Relaxed surfaces of Sr2N2BF (Pnma)

Miller indices refer to the conventional cell with roughly a = 9.9 Å, b = 3.9 Å, c = 10.2 Å. A slab's termination, or an adsorbate's site, needn't be the most stable one. Unless it was free, the lattice is the bulk crystal's, which may come from another functional.

A (100) slab (4 B, 4 F, 8 N and 8 Sr atoms), relaxed in r2SCAN:
24
Lattice="3.8243 0 0 0 9.881 0 0 0 26.0542" pbc="T T F"
N 0.956 1.676 8.226
Sr 2.868 0.308 8.526
B 0.956 2.909 8.719
N 0.956 4.054 9.424
F 0.956 8.669 9.56
Sr 0.956 6.292 10.115
F 2.868 0.872 10.925
Sr 2.868 3.362 10.943
N 2.868 5.994 11.667
Sr 0.956 9.736 12.048
B 2.868 7.15 12.356
N 0.956 3.327 12.97
N 2.868 8.267 13.084
B 0.956 2.209 13.698
Sr 2.868 4.795 14.006
N 0.956 1.054 14.387
F 0.956 5.813 15.129
Sr 0.956 8.302 15.111
Sr 2.868 1.352 15.939
F 2.868 3.728 16.495
N 2.868 8.994 16.63
B 2.868 7.85 17.335
Sr 0.956 5.248 17.529
N 2.868 6.616 17.828
